Computed properties of CsRbLi2SSe (Amm2)

This crystal was derived from Cs2Cu2SSe (Amm2; itself a constructed crystal) by making a 1 + 1 superlattice of Cs and Rb (100) planes (on the ordered crystal's own axes), then replacing Cu by Li.

VASP relaxed the cell in HSE06, with PBE PAW potentials (Li_sv, S, Se, Rb_sv, Cs_sv), a 520 eV cutoff, Gaussian smearing of 0.02 eV, 25% exact exchange screened at 0.2 1/Å, and energies, forces and stresses corrected to twice the k-points along each axis by r2SCAN's change. A copy was also relaxed with r2SCAN (VASP) and the machine-learned potential PET-MAD-S 1.6+D3(BJ).

Computing times, on virtual CPUs of a shared Intel Xeon server
Method | k-points | One run
HSE06 (VASP) | 3×3×3 | 4.5 min on 2 CPUs
r2SCAN (VASP) | 6×5×5 | 5.9 min on 2 CPUs
LAK (VASP) | 6×5×5 | 13 min on 1 CPU
HSEsol (VASP) | 3×3×3 | 2.2 min on 2 CPUs
PET-MAD-S 1.6+D3(BJ) | n/a | under 1 s on 1 CPU
One run is the wall time to compute the 6-atom cell from scratch, at fixed geometry with those k-points, plus any analysis of its bands, orbitals and charges, which differs between methods. Semilocal runs correct the energies, forces and stresses of HSE06 (VASP) for a coarse k-mesh, and a single run's time leaves them out.

A machine-learned potential finds that this structure, once disturbed, distorts and gains at least 133 meV per atom. The formation energy's elemental references include the S8 molecule. The HSE06 k-mesh is coarse, which can put its gap about 0.05 eV off.

Property | HSE06 | r2SCAN | PET-MAD-S 1.6+D3(BJ)
Band gap (eV) | 2.78 | 2.35 | n/a
Formation energy (eV/atom) | −1.113 | −1.197 | −1.219
Volume per atom (Å³) | 35.66 | 35.47 | 34.29
Harmonic-mean electron mass (m_e) | 0.367 | 0.375 | n/a

In HSE06 the gap is direct; the valence edge is mainly Se p; the conduction edge is mainly S s, Rb s and Se s.

At 0 K, PET-MAD-S 1.6+D3(BJ) finds it unstable, with imaginary vibration at the zone centre (down to 105i cm⁻¹).

The crystal is orthorhombic (Amm2). Its primitive cell in extended XYZ format, in Å:
6
Lattice="0 0 5.2495 5.1791 0 0 -2.5896 7.8698 0" pbc="T T T"
S 2.59 0.387 2.625
Li 2.59 2.178 3.919
Li 2.59 2.178 1.33
Se 2.59 4.098 0
Rb 2.59 7.556 0
Cs 0 4.838 2.625